Relaxed structures from a DFT study of Si substituting for Ti at the (101) twin boundary in C54 TiSi2

They can include metastable forms and reference structures, such as a clean host or a free molecule. Learned potentials proposed many of the starting structures, and made any amorphous part.

A slab (112 Si and 56 Ti atoms, net moment 1.5 μB), relaxed in r2SCAN with the first 20 atoms held:
168
Lattice="8.228 4.885 0 -8.228 4.885 0 0 0 39.89" pbc="T T F"
Ti 1.039 1.684 16.907
Ti -5.15 4.126 16.907
Ti 3.078 4.126 16.907
Ti 1.039 6.569 16.907
Si 2.454 2.659 18.899
Ti -3.07 2.854 18.903
Si -0.406 2.855 18.904
Si -6.565 5.101 18.899
Si 1.663 5.101 18.899
Si -3.705 5.297 18.904
Ti -1.041 5.296 18.903
Si 4.523 5.297 18.904
Ti 7.187 5.296 18.903
Si 2.454 7.544 18.899
Ti -3.07 7.739 18.903
Si -0.406 7.74 18.904
Ti 1.041 1.681 20.889
Ti -5.151 4.123 20.889
Ti 3.077 4.123 20.889
Ti 1.041 6.566 20.889
Si 1.403 3.635 6.434
Si 1.653 8.038 6.376
Ti -1.115 3.14 6.473
Ti 5.17 5.625 6.504
Si 2.611 5.797 6.488
Ti -0.956 8.082 6.487
Si -0.446 0.744 6.556
Si 4.751 3.096 6.584
Si -3.85 3.16 6.601
Si -5.349 6.577 6.615
Si -0.682 5.572 6.71
Ti -5.175 4.354 8.442
Si -2.473 4.423 8.381
Ti 0.999 1.925 8.489
Ti 3.107 4.273 8.484
Ti 1.018 6.753 8.511
Si 0.358 9.221 8.499
Si -1.787 1.944 8.563
Si 0.29 4.324 8.592
Si 5.906 4.402 8.565
Si 3.806 6.758 8.572
Si -1.787 6.871 8.552
Si -4.35 6.737 8.758
Ti -1.018 0.631 10.619
Ti -3.069 3.082 10.607
Si -0.316 3.071 10.636
Si 2.357 3.078 10.625
Ti 5.158 3.062 10.622
Si -6.484 5.534 10.598
Ti -1.047 5.519 10.614
Si 1.766 5.523 10.613
Si -0.285 7.958 10.619
Si 2.374 7.982 10.591
Si -3.796 5.479 10.722
Si 4.414 5.507 10.651
Si -2.366 1.807 12.695
Si 0.309 1.795 12.698
Si -4.441 4.223 12.728
Si -1.748 4.248 12.696
Ti 1.029 4.237 12.7
Si 3.803 4.231 12.71
Si 6.492 4.254 12.7
Ti -5.153 6.672 12.714
Si -2.352 6.697 12.71
Si 0.307 6.683 12.691
Ti 3.083 6.674 12.694
Ti 1.035 9.125 12.701
Si -0.302 0.525 14.766
Si 1.758 2.944 14.791
Si -3.804 2.961 14.773
Ti -1.031 2.966 14.767
Si 4.423 2.964 14.769
Si -5.875 5.386 14.798
Ti -3.081 5.404 14.774
Si -0.3 5.41 14.767
Si 2.356 5.388 14.789
Ti 5.148 5.405 14.77
Ti -1.029 7.85 14.769
Si 1.759 7.828 14.788
Si -1.756 1.691 16.834
Si -2.354 4.134 16.836
Si 5.874 4.135 16.836
Si -1.757 6.576 16.834
Si 0.292 4.124 16.862
Si -4.403 6.565 16.864
Si 3.824 6.564 16.864
Si 0.291 9.008 16.863
Si 0.291 4.122 20.944
Si -4.402 6.564 20.944
Si 3.827 6.564 20.943
Si 0.291 9.007 20.944
Si -1.756 1.69 20.973
Si -2.354 4.132 20.973
Si 5.874 4.132 20.973
Si -1.755 6.575 20.973
Si -0.305 0.525 23.039
Si 1.76 2.938 23.005
Si -3.806 2.967 23.039
Ti -1.029 2.965 23.039
Si 4.423 2.967 23.038
Si -5.871 5.381 23.004
Ti -3.081 5.408 23.038
Si -0.305 5.41 23.038
Si 2.357 5.38 23.004
Ti 5.147 5.407 23.038
Ti -1.029 7.85 23.038
Si 1.761 7.823 23.004
Si -2.361 1.805 25.116
Si 0.31 1.788 25.109
Si -4.422 4.23 25.109
Si -1.747 4.247 25.118
Ti 1.031 4.228 25.085
Si 3.805 4.23 25.109
Si 6.478 4.246 25.114
Ti -5.141 6.671 25.084
Si -2.361 6.69 25.117
Si 0.312 6.671 25.108
Ti 3.086 6.67 25.085
Ti 1.031 9.113 25.085
Ti -1.026 0.629 27.197
Ti -3.083 3.081 27.203
Si -0.306 3.074 27.189
Si 2.365 3.055 27.171
Ti 5.149 3.069 27.207
Si -6.475 5.496 27.17
Si -3.801 5.515 27.186
Ti -1.033 5.517 27.21
Si 1.75 5.497 27.174
Si 4.43 5.513 27.176
Si 2.365 7.942 27.169
Si -0.315 7.953 27.18
Ti 1.046 1.892 29.247
Ti -5.155 4.337 29.249
Ti 3.09 4.327 29.243
Si 3.81 6.783 29.241
Si 0.307 9.218 29.234
Si -1.752 1.931 29.268
Si 0.298 4.332 29.267
Si -2.376 4.382 29.314
Si 5.871 4.37 29.279
Si -4.402 6.764 29.263
Si -1.735 6.813 29.31
Ti 1.027 6.773 29.251
Si -0.287 0.733 31.285
Si -3.835 3.187 31.315
Si 1.783 3.166 31.314
Si 4.439 3.181 31.326
Si -5.873 5.602 31.337
Si 2.352 5.606 31.299
Si 1.747 8.034 31.32
Ti -1.031 3.156 31.385
Si -0.296 5.61 31.39
Ti 5.13 5.633 31.362
Ti -1.031 8.075 31.439
Ti -3.04 5.624 31.52
Si 0.461 2.027 33.314
Ti 3.066 2.002 33.422
Si -2.625 2.257 33.416
Ti -7.209 4.43 33.373
Si -4.651 4.427 33.351
Ti 1.168 4.447 33.392
Si 3.778 4.438 33.361
Si 6.67 4.886 33.385
Si 0.404 6.856 33.404
Ti 3.023 6.866 33.362
Si -2.555 7.44 33.545
Si -1.404 4.4 33.551
Ti -3.107 5.505 34.94
